Relaxed structures from a DFT study of an adlayer of CH3CH(CH2)CH3 on Al-terminated Al3Ta(110)

They can include metastable forms and reference structures, such as a clean host or a free molecule. Learned potentials proposed many of the starting structures, and made any amorphous part.

A slab (Al66C24H54Ta18), relaxed in rev-vdW-DF2 with the first 48 atoms held:
162
Lattice="10.8783 0 0 -2.7196 12.8247 0 0 0 27.5" pbc="T T F"
Al 1.36 2.138 6
Al 4.079 2.138 6
Al 6.799 2.138 6
Al 9.518 2.138 6
Al -1.36 6.412 6
Al 1.36 6.412 6
Al 4.079 6.412 6
Al 6.799 6.412 6
Al -1.36 10.687 6
Al 1.36 10.687 6
Al 4.079 10.687 6
Al 6.799 10.687 6
Al 0 0 7.36
Ta 2.72 0 7.36
Al 5.439 0 7.36
Ta 8.159 0 7.36
Ta 0 4.275 7.36
Al 2.72 4.275 7.36
Ta 5.439 4.275 7.36
Al 8.159 4.275 7.36
Al 0 8.55 7.36
Ta 2.72 8.55 7.36
Al 5.439 8.55 7.36
Ta 8.159 8.55 7.36
Al 1.36 2.138 8.72
Al 4.079 2.138 8.72
Al 6.799 2.138 8.72
Al 9.518 2.138 8.72
Al -1.36 6.412 8.72
Al 1.36 6.412 8.72
Al 4.079 6.412 8.72
Al 6.799 6.412 8.72
Al -1.36 10.687 8.72
Al 1.36 10.687 8.72
Al 4.079 10.687 8.72
Al 6.799 10.687 8.72
Ta 0 0 10.079
Al 2.72 0 10.079
Ta 5.439 0 10.079
Al 8.159 0 10.079
Al 0 4.275 10.079
Ta 2.72 4.275 10.079
Al 5.439 4.275 10.079
Ta 8.159 4.275 10.079
Ta 0 8.55 10.079
Al 2.72 8.55 10.079
Ta 5.439 8.55 10.079
Al 8.159 8.55 10.079
Al 4.08 2.136 11.361
Al 9.518 2.137 11.365
Al 4.063 6.418 11.363
Al 9.499 6.419 11.367
Al 1.377 10.683 11.362
Al 6.817 10.683 11.365
Al 1.361 2.135 11.494
Al 6.801 2.137 11.494
Al 1.342 6.414 11.493
Al 6.781 6.418 11.502
Al -1.34 10.684 11.496
Al 4.098 10.684 11.493
Ta -0.068 4.279 12.731
Ta 5.376 4.278 12.748
Ta 8.162 8.555 12.749
Ta 0.068 12.821 12.741
Ta 5.504 12.819 12.73
Ta 2.724 8.55 12.754
Al 0.078 0.018 13.021
Al 5.519 0.012 12.988
Al 2.637 4.267 13.011
Al 8.078 4.274 13.05
Al 0.004 8.555 13.016
Al 5.443 8.559 13.009
Al 4.054 2.14 13.94
Al 9.491 2.138 13.939
Al 1.417 10.691 13.947
Al 4.046 6.405 13.951
Al 9.481 6.417 13.957
Al 6.855 10.693 13.953
Al 1.333 6.389 14.336
Al 6.773 2.141 14.372
Al 1.325 2.166 14.376
Al 6.777 6.416 14.361
Al 4.156 10.746 14.364
Al -1.291 10.751 14.357
C 6.587 1.696 16.34
H 9.845 3.417 16.25
H 4.601 3.673 16.311
C 1.151 6.185 16.335
C 6.407 6.611 16.345
H 6.659 11.428 16.316
H 5.83 0.887 16.379
C 1.35 2.007 16.391
H 0.593 5.238 16.43
H 9.021 5.715 16.439
H 5.578 7.344 16.384
H 3.242 7.995 16.417
C -1.299 10.56 16.368
C 3.913 10.793 16.373
H -1.963 9.696 16.547
H 0.918 12.254 16.472
H 10.356 0.93 16.576
H 2.074 1.197 16.583
H 7.546 1.204 16.584
H 0.703 9.728 16.564
H 3.034 10.16 16.576
H 3.587 11.832 16.558
H 3.171 5.505 16.727
H 5.977 5.656 16.699
H 0.474 6.979 16.706
H 1.806 2.929 16.799
H -1.837 11.439 16.769
H 7.97 7.991 16.884
C 0.035 1.71 17.136
C 10.031 2.951 17.235
C 2.407 6.144 17.216
H 5.373 9.419 17.175
C 0.013 10.374 17.152
C 4.791 3.202 17.291
H 6.897 3.606 17.301
C 7.521 7.067 17.297
C 6.204 11.389 17.324
H 4.099 2.349 17.401
C 6.236 2.729 17.417
C 8.614 6.014 17.424
C 2.989 7.54 17.389
C 5.012 10.442 17.388
C 0.71 11.71 17.411
H 5.892 12.418 17.567
H 9.057 2.718 17.688
H -0.361 3.716 17.861
H 8.213 5.101 17.893
H 2.246 8.193 17.876
H 1.662 11.572 17.942
H 9.458 6.364 18.037
H 3.895 7.527 18.013
H 6.994 11.093 18.031
H 0.069 12.357 18.03
H 4.536 3.937 18.071
H -0.683 8.659 18.322
H 0.832 0.211 18.525
C 0.292 1.168 18.548
H 1.752 4.497 18.51
C -0.248 9.658 18.484
C 2.107 5.535 18.593
C 6.975 7.389 18.695
H 6.208 8.174 18.663
C 6.459 2.147 18.821
C 4.449 10.472 18.818
H 3.593 9.793 18.935
H 5.792 1.283 18.982
H 7.494 1.799 18.961
H 10.226 1.008 19.094
H 0.899 1.885 19.126
H 1.324 6.121 19.104
H 6.518 6.489 19.141
H 0.679 9.539 19.07
H -0.959 10.239 19.094
H 4.109 11.492 19.064
H 3.003 5.538 19.235
H 7.78 7.727 19.369
H 6.241 2.892 19.604
H 5.215 10.189 19.558

A slab (Al66C24H54Ta18), relaxed in rev-vdW-DF2 with the first 48 atoms held:
162
Lattice="10.8783 0 0 -2.7196 12.8247 0 0 0 27.5" pbc="T T F"
Al 1.36 2.138 6
Al 4.079 2.138 6
Al 6.799 2.138 6
Al 9.518 2.138 6
Al -1.36 6.412 6
Al 1.36 6.412 6
Al 4.079 6.412 6
Al 6.799 6.412 6
Al -1.36 10.687 6
Al 1.36 10.687 6
Al 4.079 10.687 6
Al 6.799 10.687 6
Al 0 0 7.36
Ta 2.72 0 7.36
Al 5.439 0 7.36
Ta 8.159 0 7.36
Ta 0 4.275 7.36
Al 2.72 4.275 7.36
Ta 5.439 4.275 7.36
Al 8.159 4.275 7.36
Al 0 8.55 7.36
Ta 2.72 8.55 7.36
Al 5.439 8.55 7.36
Ta 8.159 8.55 7.36
Al 1.36 2.138 8.72
Al 4.079 2.138 8.72
Al 6.799 2.138 8.72
Al 9.518 2.138 8.72
Al -1.36 6.412 8.72
Al 1.36 6.412 8.72
Al 4.079 6.412 8.72
Al 6.799 6.412 8.72
Al -1.36 10.687 8.72
Al 1.36 10.687 8.72
Al 4.079 10.687 8.72
Al 6.799 10.687 8.72
Ta 0 0 10.079
Al 2.72 0 10.079
Ta 5.439 0 10.079
Al 8.159 0 10.079
Al 0 4.275 10.079
Ta 2.72 4.275 10.079
Al 5.439 4.275 10.079
Ta 8.159 4.275 10.079
Ta 0 8.55 10.079
Al 2.72 8.55 10.079
Ta 5.439 8.55 10.079
Al 8.159 8.55 10.079
Al 1.364 2.143 11.37
Al 4.081 2.139 11.372
Al 4.071 6.421 11.368
Al 9.508 6.413 11.361
Al 1.37 10.687 11.36
Al 6.802 10.687 11.366
Al 6.791 2.122 11.477
Al 9.522 2.123 11.483
Al 1.347 6.424 11.491
Al 6.793 6.412 11.504
Al -1.348 10.688 11.487
Al 4.089 10.682 11.499
Ta -0.02 4.274 12.738
Ta 2.714 8.559 12.748
Ta 8.163 8.557 12.741
Ta 5.469 12.805 12.733
Ta 2.75 0.011 12.758
Ta 5.393 4.277 12.752
Al 0.021 0.003 12.982
Al 2.674 4.341 12.999
Al -0.002 8.54 13.01
Al 5.436 8.56 12.992
Al 2.767 12.811 12.967
Al 8.121 4.185 13.107
Al 9.485 6.399 13.941
Al 1.38 2.165 13.981
Al 4.06 2.171 13.961
Al 4.056 6.423 13.965
Al 1.381 10.679 13.953
Al 6.806 10.696 13.961
Al 6.76 2.07 14.318
Al 9.562 2.117 14.308
Al 1.343 6.415 14.344
Al 6.781 6.409 14.343
Al -1.341 10.711 14.331
Al 4.12 10.716 14.386
H 5.253 1.012 16.175
C 6.231 1.535 16.217
H 1.483 3.127 16.161
H 6.171 7.941 16.21
H 10.249 0.665 16.296
C 9.815 1.684 16.286
H 5.131 4.116 16.261
C 0.962 6.378 16.335
C 6.593 6.92 16.295
C -1.39 10.526 16.344
H 6.956 0.734 16.445
H 0.179 5.606 16.443
C 3.738 10.662 16.386
H 0.456 12.573 16.434
H 3.51 7.514 16.451
H -1.898 9.558 16.501
H 2.911 9.938 16.483
H 0.724 10.055 16.512
H 6.493 11.254 16.464
H 8.779 1.558 16.643
H 8.481 4.945 16.645
H 0.48 7.342 16.6
H 3.292 11.655 16.585
H 8.652 7.473 16.662
H 5.814 6.301 16.775
H -2.071 11.294 16.756
H 1.564 1.504 16.934
H 2.654 5.195 16.986
C 1.202 2.538 17.058
C -0.063 10.562 17.118
H 4.08 3.003 17.172
C 5.044 3.544 17.198
H -0.649 3.611 17.18
C 7.83 6.957 17.203
C -0.307 2.566 17.288
C 2.096 6.087 17.333
H 5.133 9.32 17.333
C 6.192 2.55 17.365
H 7.141 3.114 17.363
C 3.064 7.259 17.427
C 5.976 11.289 17.44
C 0.389 11.998 17.373
C 4.774 10.354 17.481
C 8.306 5.551 17.552
H 5.667 12.334 17.598
H 2.523 8.153 17.776
H 1.758 2.988 17.895
H 1.371 12.03 17.869
H 4.998 4.259 18.037
H -0.339 12.505 18.029
H 9.241 5.575 18.133
H 3.886 7.06 18.134
H 7.545 5.035 18.158
H 6.718 11.037 18.215
H -0.419 8.741 18.277
H 7.303 8.792 18.275
C -0.16 9.797 18.443
C 7.547 7.742 18.49
C 6.075 1.841 18.721
C 10.257 2.119 18.724
H 0.808 4.956 18.703
C 1.534 5.781 18.728
H 5.127 1.279 18.78
H 6.898 1.127 18.876
H 10.581 1.076 18.881
H 9.176 2.167 18.926
C 4.135 10.432 18.876
H 6.689 7.297 19.024
H 0.792 9.835 18.999
H 3.261 9.771 18.962
H 1.017 6.668 19.131
H -0.943 10.239 19.08
H 3.799 11.461 19.085
H 8.413 7.726 19.171
H 2.337 5.511 19.434
H -0.106 2.749 19.466
H 6.09 2.564 19.554
H 4.856 10.146 19.659

A slab (Al66C24H54Ta18), relaxed in rev-vdW-DF2 with the first 48 atoms held:
162
Lattice="10.8783 0 0 -2.7196 12.8247 0 0 0 27.5" pbc="T T F"
Al 1.36 2.138 6
Al 4.079 2.138 6
Al 6.799 2.138 6
Al 9.518 2.138 6
Al -1.36 6.412 6
Al 1.36 6.412 6
Al 4.079 6.412 6
Al 6.799 6.412 6
Al -1.36 10.687 6
Al 1.36 10.687 6
Al 4.079 10.687 6
Al 6.799 10.687 6
Al 0 0 7.36
Ta 2.72 0 7.36
Al 5.439 0 7.36
Ta 8.159 0 7.36
Ta 0 4.275 7.36
Al 2.72 4.275 7.36
Ta 5.439 4.275 7.36
Al 8.159 4.275 7.36
Al 0 8.55 7.36
Ta 2.72 8.55 7.36
Al 5.439 8.55 7.36
Ta 8.159 8.55 7.36
Al 1.36 2.138 8.72
Al 4.079 2.138 8.72
Al 6.799 2.138 8.72
Al 9.518 2.138 8.72
Al -1.36 6.412 8.72
Al 1.36 6.412 8.72
Al 4.079 6.412 8.72
Al 6.799 6.412 8.72
Al -1.36 10.687 8.72
Al 1.36 10.687 8.72
Al 4.079 10.687 8.72
Al 6.799 10.687 8.72
Ta 0 0 10.079
Al 2.72 0 10.079
Ta 5.439 0 10.079
Al 8.159 0 10.079
Al 0 4.275 10.079
Ta 2.72 4.275 10.079
Al 5.439 4.275 10.079
Ta 8.159 4.275 10.079
Ta 0 8.55 10.079
Al 2.72 8.55 10.079
Ta 5.439 8.55 10.079
Al 8.159 8.55 10.079
Al 4.08 2.134 11.356
Al 9.518 2.137 11.373
Al 4.063 6.417 11.366
Al 9.5 6.417 11.361
Al 1.378 10.682 11.361
Al 6.816 10.684 11.365
Al 1.363 2.139 11.502
Al 6.798 2.134 11.495
Al 1.342 6.418 11.491
Al 6.782 6.418 11.499
Al -1.341 10.685 11.494
Al 4.098 10.682 11.496
Ta -0.067 4.285 12.732
Ta 8.164 8.554 12.735
Ta 0.066 12.818 12.746
Ta 5.503 12.818 12.732
Ta 5.376 4.277 12.755
Ta 2.725 8.553 12.752
Al 0.076 0.026 13.047
Al 5.516 0.002 12.976
Al 2.636 4.274 13.018
Al 0.005 8.552 12.995
Al 5.444 8.563 13.004
Al 8.08 4.268 13.062
Al 4.05 2.139 13.93
Al 9.484 6.416 13.945
Al 9.5 2.147 13.956
Al 4.05 6.411 13.956
Al 1.418 10.684 13.951
Al 6.857 10.689 13.952
Al 1.334 6.391 14.336
Al -1.302 10.732 14.338
Al 6.777 2.119 14.357
Al 1.321 2.166 14.402
Al 6.776 6.414 14.35
Al 4.161 10.756 14.382
H 5.455 1.014 16.284
C 6.394 1.606 16.284
H 9.508 2.027 16.349
H 5.15 4.103 16.311
C 1.068 6.298 16.339
C 6.643 6.879 16.316
H 6.16 7.875 16.263
C -1.201 10.377 16.325
H 6.567 11.759 16.324
H 0.637 12.458 16.305
C 1.526 2.264 16.418
H 3.491 7.695 16.361
H -1.622 9.362 16.42
H 0.921 9.943 16.432
C 3.935 10.753 16.399
H 7.193 0.873 16.489
H 0.372 5.448 16.461
H 2.529 1.85 16.625
H 8.62 4.981 16.616
H 8.697 7.505 16.562
H 3.148 10.008 16.595
H 3.481 11.737 16.614
H 1.59 3.345 16.651
H 0.509 7.201 16.657
H 2.91 5.279 16.846
H 5.923 6.214 16.821
H -1.923 11.05 16.825
H 0.431 0.53 17.107
H 5.564 9.543 17.132
C 0.148 10.458 17.052
C 7.922 6.98 17.159
C 10.02 2.237 17.31
H 4.196 3.013 17.347
C 5.142 3.577 17.279
C 2.284 6.096 17.259
C 3.132 7.359 17.349
C 6.165 11.594 17.341
C 0.579 11.907 17.26
C 0.526 1.599 17.38
C 6.333 2.632 17.42
H 7.257 3.232 17.386
H 10.09 3.331 17.415
C 5.091 10.509 17.386
C 8.471 5.604 17.517
H 5.751 12.558 17.676
H 2.527 8.178 17.768
H 1.558 11.972 17.759
H -0.161 12.417 17.894
H 9.435 5.68 18.041
H 4.011 7.218 17.997
H 7.011 11.346 18.002
H 9.356 1.859 18.102
H 5.129 4.333 18.082
H 7.767 5.074 18.179
H 7.419 8.837 18.207
H -0.151 8.67 18.282
C 7.685 7.795 18.438
C 0.105 9.733 18.402
H 1.21 4.779 18.636
C 1.841 5.678 18.666
C 1.022 1.672 18.834
C 6.28 1.935 18.786
C 4.564 10.405 18.825
H 2.056 1.31 18.934
H 5.366 1.321 18.868
H 7.143 1.269 18.938
H 3.817 9.607 18.928
H 1.074 9.799 18.925
H 6.858 7.354 19.02
H 1.253 6.486 19.136
H 8.581 7.808 19.078
H -0.661 10.192 19.051
H 4.09 11.355 19.125
H 1.004 2.712 19.195
H 2.707 5.467 19.316
H 0.381 1.074 19.503
H 5.383 10.199 19.535
H 6.268 2.668 19.61

A slab (Al66C28H63Ta18), relaxed in rev-vdW-DF2 with the first 48 atoms held:
175
Lattice="10.8783 0 0 -2.7196 12.8247 0 0 0 27.5" pbc="T T F"
Al 1.36 2.138 6
Al 4.079 2.138 6
Al 6.799 2.138 6
Al 9.518 2.138 6
Al -1.36 6.412 6
Al 1.36 6.412 6
Al 4.079 6.412 6
Al 6.799 6.412 6
Al -1.36 10.687 6
Al 1.36 10.687 6
Al 4.079 10.687 6
Al 6.799 10.687 6
Al 0 0 7.36
Ta 2.72 0 7.36
Al 5.439 0 7.36
Ta 8.159 0 7.36
Ta 0 4.275 7.36
Al 2.72 4.275 7.36
Ta 5.439 4.275 7.36
Al 8.159 4.275 7.36
Al 0 8.55 7.36
Ta 2.72 8.55 7.36
Al 5.439 8.55 7.36
Ta 8.159 8.55 7.36
Al 1.36 2.138 8.72
Al 4.079 2.138 8.72
Al 6.799 2.138 8.72
Al 9.518 2.138 8.72
Al -1.36 6.412 8.72
Al 1.36 6.412 8.72
Al 4.079 6.412 8.72
Al 6.799 6.412 8.72
Al -1.36 10.687 8.72
Al 1.36 10.687 8.72
Al 4.079 10.687 8.72
Al 6.799 10.687 8.72
Ta 0 0 10.079
Al 2.72 0 10.079
Ta 5.439 0 10.079
Al 8.159 0 10.079
Al 0 4.275 10.079
Ta 2.72 4.275 10.079
Al 5.439 4.275 10.079
Ta 8.159 4.275 10.079
Ta 0 8.55 10.079
Al 2.72 8.55 10.079
Ta 5.439 8.55 10.079
Al 8.159 8.55 10.079
Al 1.344 2.139 11.357
Al 6.796 2.139 11.358
Al -1.351 6.404 11.351
Al 4.088 6.414 11.359
Al -1.356 10.676 11.376
Al 1.35 10.675 11.415
Al 4.074 2.13 11.479
Al 9.507 2.137 11.501
Al 1.383 6.398 11.499
Al 6.803 6.422 11.499
Al 4.076 10.698 11.483
Al 6.807 10.695 11.493
Ta 2.674 0.015 12.708
Ta 8.126 0.023 12.735
Ta 8.215 8.548 12.717
Ta -0.006 4.286 12.752
Ta 5.431 4.271 12.757
Ta 2.741 8.555 12.757
Al 0.046 8.472 12.927
Al 2.72 4.283 13.006
Al 8.148 4.274 12.996
Al 2.667 12.791 12.968
Al 5.494 8.667 13.09
Al 8.107 12.814 13.063
Al 1.316 2.146 13.938
Al 6.776 2.118 13.947
Al -1.338 6.401 13.933
Al 4.121 6.446 13.933
Al -1.326 10.646 14.001
Al 1.286 10.618 14.121
Al 4.031 2.101 14.305
Al 9.472 2.177 14.343
Al 6.816 6.436 14.33
Al 4.029 10.719 14.297
Al 1.403 6.389 14.398
Al 6.856 10.745 14.443
H -1.655 8.693 15.912
C 0.048 10.597 15.872
H -0.418 7.46 16.015
H -0.977 11.018 16.018
H 3.453 12.435 16.001
H 0.632 11.479 16.213
C 3.936 11.461 16.19
H 4.913 0.879 16.312
C 4.199 1.721 16.285
H 6.777 2.571 16.314
H 5.032 4.683 16.326
H 2.413 5.022 16.261
C 2.037 6.059 16.332
C 7.079 6.531 16.332
C 9.589 2.058 16.357
H 1.746 3.038 16.445
H 2.939 6.692 16.433
H 4.984 11.717 16.397
H 9.508 0.965 16.482
H 7.571 7.505 16.468
H 7.893 9.708 16.539
C 7.029 10.386 16.467
H -2.33 12.67 16.545
H 2.362 0.622 16.587
H -0.249 2.319 16.592
H 7.83 5.765 16.615
C -0.846 8.321 16.552
H 3.46 8.774 16.629
H 1.205 8.964 16.63
H 6.158 9.726 16.635
H -0.61 5.411 16.711
H 4.711 2.567 16.764
C 0.21 9.398 16.829
H 5.102 7.141 16.932
H 7.268 1.069 17.144
C 2.976 1.364 17.129
C 7.252 2.164 17.227
H 8.643 3.799 17.249
H 2.2 10.863 17.242
C 5.309 5.04 17.332
C 5.886 6.446 17.289
C 2.14 2.602 17.381
C 8.66 2.703 17.39
C 3.284 10.802 17.406
H -1.293 7.929 17.477
C -0.029 5.33 17.643
C 1.211 6.218 17.623
C 3.627 9.324 17.57
C 7.142 11.393 17.626
H 6.278 12.079 17.598
C -2.479 12.25 17.552
H 6.066 4.356 17.737
H 0.883 7.261 17.67
H 0.252 4.276 17.752
H -1.589 11.666 17.814
H 2.763 3.374 17.855
H 4.68 9.188 17.855
H 1.29 2.391 18.045
H 4.42 4.983 17.976
H 6.594 2.429 18.068
H 0.188 0.267 18.258
C 0.15 9.771 18.322
H 3.016 8.857 18.359
H 1.233 12.665 18.352
C 3.386 0.769 18.479
H -0.696 5.587 18.483
H -0.879 10.001 18.626
H 0.777 10.633 18.582
H 3.346 12.627 18.628
C 6.295 6.878 18.703
H 6.726 7.889 18.706
C 3.581 11.558 18.711
C 9.125 2.418 18.828
C 2.034 6.007 18.905
H 2.936 6.636 18.911
H 0.482 8.916 18.933
H 9.06 1.339 19.045
H 4.031 1.479 19.026
H 10.163 2.737 19.002
H 2.347 4.961 19.029
C 7.114 10.685 18.99
H 4.642 11.473 18.981
H 2.509 0.553 19.111
H 7.059 6.186 19.099
H 7.963 9.988 19.081
H 6.197 10.1 19.14
H 5.438 6.866 19.397
H 2.995 11.144 19.549
H 8.486 2.943 19.557
H 1.431 6.274 19.79
H 7.191 11.414 19.815

A slab (Al66C28H63Ta18), relaxed in rev-vdW-DF2 with the first 48 atoms held:
175
Lattice="10.8783 0 0 -2.7196 12.8247 0 0 0 27.5" pbc="T T F"
Al 1.36 2.138 6
Al 4.079 2.138 6
Al 6.799 2.138 6
Al 9.518 2.138 6
Al -1.36 6.412 6
Al 1.36 6.412 6
Al 4.079 6.412 6
Al 6.799 6.412 6
Al -1.36 10.687 6
Al 1.36 10.687 6
Al 4.079 10.687 6
Al 6.799 10.687 6
Al 0 0 7.36
Ta 2.72 0 7.36
Al 5.439 0 7.36
Ta 8.159 0 7.36
Ta 0 4.275 7.36
Al 2.72 4.275 7.36
Ta 5.439 4.275 7.36
Al 8.159 4.275 7.36
Al 0 8.55 7.36
Ta 2.72 8.55 7.36
Al 5.439 8.55 7.36
Ta 8.159 8.55 7.36
Al 1.36 2.138 8.72
Al 4.079 2.138 8.72
Al 6.799 2.138 8.72
Al 9.518 2.138 8.72
Al -1.36 6.412 8.72
Al 1.36 6.412 8.72
Al 4.079 6.412 8.72
Al 6.799 6.412 8.72
Al -1.36 10.687 8.72
Al 1.36 10.687 8.72
Al 4.079 10.687 8.72
Al 6.799 10.687 8.72
Ta 0 0 10.079
Al 2.72 0 10.079
Ta 5.439 0 10.079
Al 8.159 0 10.079
Al 0 4.275 10.079
Ta 2.72 4.275 10.079
Al 5.439 4.275 10.079
Ta 8.159 4.275 10.079
Ta 0 8.55 10.079
Al 2.72 8.55 10.079
Ta 5.439 8.55 10.079
Al 8.159 8.55 10.079
Al 1.348 2.139 11.358
Al 6.798 2.138 11.363
Al -1.347 6.403 11.351
Al 4.088 6.412 11.357
Al -1.354 10.674 11.38
Al 1.351 10.677 11.405
Al 4.077 2.131 11.482
Al 9.508 2.145 11.506
Al 1.384 6.398 11.499
Al 6.805 6.417 11.496
Al 4.074 10.701 11.48
Al 6.807 10.696 11.493
Ta 2.679 0.015 12.707
Ta 0.004 4.29 12.744
Ta 8.213 8.54 12.716
Ta 8.128 0.026 12.754
Ta 5.434 4.269 12.761
Ta 2.734 8.556 12.753
Al 0.043 8.466 12.928
Al 2.722 4.282 13.015
Al 8.154 4.274 12.97
Al 2.668 12.796 12.965
Al 5.491 8.655 13.076
Al 8.116 12.803 13.074
Al 1.319 2.136 13.941
Al -1.331 6.396 13.938
Al 4.117 6.446 13.931
Al 6.771 2.124 13.954
Al -1.334 10.638 14.007
Al 1.271 10.625 14.099
Al 4.032 2.112 14.318
Al 9.479 2.137 14.346
Al 6.817 6.439 14.323
Al 4.012 10.687 14.276
Al 1.406 6.392 14.412
Al 6.843 10.731 14.419
H -1.659 8.64 15.892
C -0.016 10.638 15.851
H -1.016 11.108 16.027
H 3.367 12.36 16.006
H -0.372 7.469 16.088
H 10.017 3.748 16.166
C 3.866 11.39 16.17
H 0.616 11.501 16.156
H 4.883 0.867 16.32
C 4.198 1.735 16.302
C 9.523 2.768 16.275
H 5.089 4.629 16.265
H 2.349 4.973 16.282
C 2.108 6.05 16.328
C 7.085 6.524 16.324
H 3.089 6.566 16.324
H 1.655 2.989 16.379
C 7.047 10.381 16.435
H 4.91 11.654 16.374
H 0.051 0.057 16.472
H 7.513 0.949 16.506
H 7.52 3.503 16.525
H 7.525 7.523 16.465
H 7.969 9.787 16.52
H 2.378 0.616 16.6
H 7.88 5.802 16.595
C -0.854 8.334 16.57
H 3.423 8.682 16.577
H 6.239 9.643 16.601
H 1.163 9.054 16.652
H 10.241 2.129 16.814
H 4.749 2.556 16.787
C 0.153 9.459 16.827
H 5.102 7.063 16.938
C 2.958 1.391 17.135
C 8.248 2.908 17.111
H -0.526 5.63 17.069
H 2.155 10.739 17.224
C 2.062 2.602 17.332
C 5.329 4.963 17.288
C 5.898 6.376 17.284
C 7.627 1.557 17.414
C 3.239 10.699 17.378
H -1.31 7.966 17.501
C 3.624 9.233 17.51
C 8.17 12.427 17.477
C 7.046 11.403 17.581
H 6.106 11.969 17.55
H 6.055 4.257 17.711
C 1.441 6.37 17.682
H 1.189 7.437 17.682
H 4.695 9.127 17.74
H -1.73 11.974 17.688
H 2.637 3.418 17.794
H 6.639 1.663 17.885
H 4.416 4.896 17.891
C 0.167 5.576 17.92
H 1.206 2.374 17.984
H 8.271 0.997 18.112
H 0.392 4.515 18.089
H 10.751 0.412 18.211
H 8.747 4.676 18.326
H 3.068 8.754 18.329
C 0.058 9.886 18.301
C 8.492 3.619 18.45
H 1.244 12.765 18.423
C 3.348 0.844 18.511
H 0.707 10.734 18.55
H -0.972 10.173 18.551
H 3.283 12.495 18.645
C 6.296 6.805 18.704
H 6.683 7.834 18.714
C 3.522 11.426 18.702
H -0.365 5.948 18.811
H 3.326 6.681 18.772
C 2.366 6.165 18.892
H 9.319 3.128 18.989
H 0.332 9.043 18.956
H 8.012 10.097 19.048
C 7.103 10.711 18.952
H 4.578 11.338 18.985
H 2.461 0.598 19.117
H 3.939 1.594 19.065
H 7.599 3.559 19.094
H 2.571 5.097 19.068
H 7.087 6.145 19.093
H 6.245 10.042 19.108
H 5.444 6.752 19.403
H 2.927 10.985 19.521
H 1.884 6.556 19.804
H 7.108 11.45 19.771
